Relaxed surfaces of Mn4FeGe3 (P-31m)

Miller indices refer to the conventional cell with roughly a = 7.2 Å, c = 5.0 Å. A slab's termination, or an adsorbate's site, needn't be the most stable one. Unless it was free, the lattice is the bulk crystal's, which may come from another functional.

A (10-12) slab with S added as an adsorbate (8 Fe, 24 Ge, 32 Mn and 1 S atoms, net moment 129.8 μB), relaxed in r2SCAN with the first 32 atoms held:
65
Lattice="7.1958 0 0 0 13.409 0 0 0 23.0351" pbc="T T F"
Ge 2.202 11.122 5.814
Ge 1.501 4.528 5.901
Mn 3.615 13.178 6.281
Ge 4.422 2.18 6.479
Mn 6.495 3.58 6.517
Fe 0.067 6.46 6.535
Ge 6.412 8.779 6.478
Mn 4.382 10.227 6.519
Mn 1.753 8.937 6.937
Mn 1.914 2.342 6.983
Mn 7.184 11.199 7.037
Fe 3.649 4.444 7.235
Ge 2.306 6.572 7.418
Ge 1.377 13.363 7.539
Mn 6.263 0.856 7.567
Mn 4.534 7.574 7.607
Ge 5.761 5.41 8.093
Ge 5.038 12.116 8.084
Mn 0.897 4.638 8.617
Mn 2.713 11.291 8.6
Fe 3.599 0.782 8.657
Mn 0.005 7.488 8.743
Mn 5.363 3.135 9.07
Ge 0.756 9.872 9.14
Ge 2.826 3.183 9.189
Mn 5.386 9.867 9.172
Fe 7.163 12.268 9.409
Mn 3.611 5.621 9.468
Mn 0.817 1.834 9.681
Mn 2.765 8.51 9.726
Ge 5.738 0.883 10.061
Ge 5.067 7.597 10.156
Ge 2.139 13.108 10.381
Ge 1.446 6.416 10.519
Mn 4.449 12.192 10.792
Mn 6.379 5.467 10.873
Mn 3.586 1.666 11.07
Fe -0.001 8.43 11.145
Ge 4.381 4.103 11.338
Ge 6.452 10.833 11.419
Mn 1.809 10.851 11.381
Mn 1.831 4.169 11.493
Mn 0.003 13.237 11.781
Mn 6.32 2.658 11.922
Fe 3.588 6.481 11.884
Mn 4.47 9.449 11.957
Ge 2.205 8.574 12.221
Ge 1.456 1.874 12.467
Mn 2.689 13.073 12.945
Ge 5.747 7.361 12.999
Ge 4.892 0.728 13.12
Mn 0.914 6.558 13.13
Fe 3.554 2.869 13.293
Mn 0.041 9.462 13.537
Mn 5.29 4.952 13.564
Mn 5.405 11.755 13.606
Fe 7.132 0.831 14.002
Mn 0.707 3.721 14.038
Ge 0.758 11.916 13.991
Ge 2.79 5.105 14.054
Mn 2.684 10.304 14.128
Mn 3.471 7.551 14.24
Ge 5.698 2.758 14.637
Ge 4.981 9.562 14.689
S 1.479 8.42 15.131

A (10-12) slab with S added as an adsorbate (8 Fe, 24 Ge, 32 Mn and 1 S atoms, net moment 130.4 μB), relaxed in r2SCAN with the first 32 atoms held:
65
Lattice="7.1958 0 0 0 13.409 0 0 0 23.0351" pbc="T T F"
Ge 2.202 11.122 5.814
Ge 1.501 4.528 5.901
Mn 3.615 13.178 6.281
Ge 4.422 2.18 6.479
Mn 6.495 3.58 6.517
Fe 0.067 6.46 6.535
Ge 6.412 8.779 6.478
Mn 4.382 10.227 6.519
Mn 1.753 8.937 6.937
Mn 1.914 2.342 6.983
Mn 7.184 11.199 7.037
Fe 3.649 4.444 7.235
Ge 2.306 6.572 7.418
Ge 1.377 13.363 7.539
Mn 6.263 0.856 7.567
Mn 4.534 7.574 7.607
Ge 5.761 5.41 8.093
Ge 5.038 12.116 8.084
Mn 0.897 4.638 8.617
Mn 2.713 11.291 8.6
Fe 3.599 0.782 8.657
Mn 0.005 7.488 8.743
Mn 5.363 3.135 9.07
Ge 0.756 9.872 9.14
Ge 2.826 3.183 9.189
Mn 5.386 9.867 9.172
Fe 7.163 12.268 9.409
Mn 3.611 5.621 9.468
Mn 0.817 1.834 9.681
Mn 2.765 8.51 9.726
Ge 5.738 0.883 10.061
Ge 5.067 7.597 10.156
Ge 2.131 13.101 10.381
Ge 1.448 6.424 10.553
Mn 6.375 5.461 10.806
Mn 4.44 12.202 10.801
Mn 3.582 1.679 11.065
Fe 0.037 8.46 11.097
Ge 4.384 4.122 11.371
Mn 1.811 10.817 11.371
Ge 6.437 10.827 11.391
Mn 1.831 4.147 11.487
Mn 0.008 13.207 11.793
Mn 6.333 2.673 11.941
Fe 3.597 6.502 11.857
Mn 4.43 9.45 11.904
Ge 1.462 1.872 12.468
Ge 2.132 8.532 12.452
Ge 5.775 7.382 12.846
Mn 2.65 13.1 12.938
Ge 4.922 0.635 13.029
Mn 0.86 6.384 13.164
Fe 3.61 2.793 13.31
Mn 7.187 9.464 13.484
Mn 5.427 4.961 13.552
Mn 5.447 11.707 13.61
Ge 2.896 5.055 13.95
Fe 7.194 0.767 14.047
Mn 2.816 10.426 14.03
Ge 0.785 11.855 14.056
Mn 0.811 3.592 14.168
Mn 3.599 7.475 14.222
Ge 5.66 2.54 14.63
Ge 4.992 9.521 14.719
S 7.048 5.427 15.145

A (10-12) slab (8 Fe, 24 Ge and 32 Mn atoms, net moment 130.4 μB), relaxed in r2SCAN with the first 32 atoms held:
64
Lattice="7.1958 0 0 0 13.409 0 0 0 23.0351" pbc="T T F"
Ge 2.202 11.122 5.814
Ge 1.501 4.528 5.901
Mn 3.615 13.178 6.281
Ge 4.422 2.18 6.479
Mn 6.495 3.58 6.517
Fe 0.067 6.46 6.535
Ge 6.412 8.779 6.478
Mn 4.382 10.227 6.519
Mn 1.753 8.937 6.937
Mn 1.914 2.342 6.983
Mn 7.184 11.199 7.037
Fe 3.649 4.444 7.235
Ge 2.306 6.572 7.418
Ge 1.377 13.363 7.539
Mn 6.263 0.856 7.567
Mn 4.534 7.574 7.607
Ge 5.761 5.41 8.093
Ge 5.038 12.116 8.084
Mn 0.897 4.638 8.617
Mn 2.713 11.291 8.6
Fe 3.599 0.782 8.657
Mn 0.005 7.488 8.743
Mn 5.363 3.135 9.07
Ge 0.756 9.872 9.14
Ge 2.826 3.183 9.189
Mn 5.386 9.867 9.172
Fe 7.163 12.268 9.409
Mn 3.611 5.621 9.468
Mn 0.817 1.834 9.681
Mn 2.765 8.51 9.726
Ge 5.738 0.883 10.061
Ge 5.067 7.597 10.156
Ge 2.129 13.11 10.378
Ge 1.459 6.416 10.475
Mn 4.432 12.197 10.806
Mn 6.379 5.467 10.854
Mn 3.583 1.677 11.067
Fe 0.033 8.438 11.126
Ge 4.374 4.114 11.344
Mn 1.811 10.84 11.364
Ge 6.44 10.834 11.394
Mn 1.835 4.165 11.468
Mn 7.191 13.218 11.791
Mn 6.303 2.659 11.925
Fe 3.598 6.512 11.882
Mn 4.484 9.415 11.936
Ge 1.438 1.89 12.442
Ge 2.158 8.591 12.451
Mn 2.66 13.133 12.927
Mn 0.934 6.443 12.97
Ge 5.821 7.345 12.998
Ge 4.886 0.728 13.117
Fe 3.544 2.861 13.296
Mn 0.013 9.512 13.499
Mn 5.283 4.957 13.554
Mn 5.445 11.771 13.598
Fe 7.129 0.839 13.993
Mn 0.704 3.717 14.022
Mn 2.812 10.481 14.017
Ge 2.775 5.121 14.06
Ge 0.784 11.932 14.062
Mn 3.584 7.531 14.254
Ge 5.694 2.769 14.634
Ge 4.995 9.588 14.722
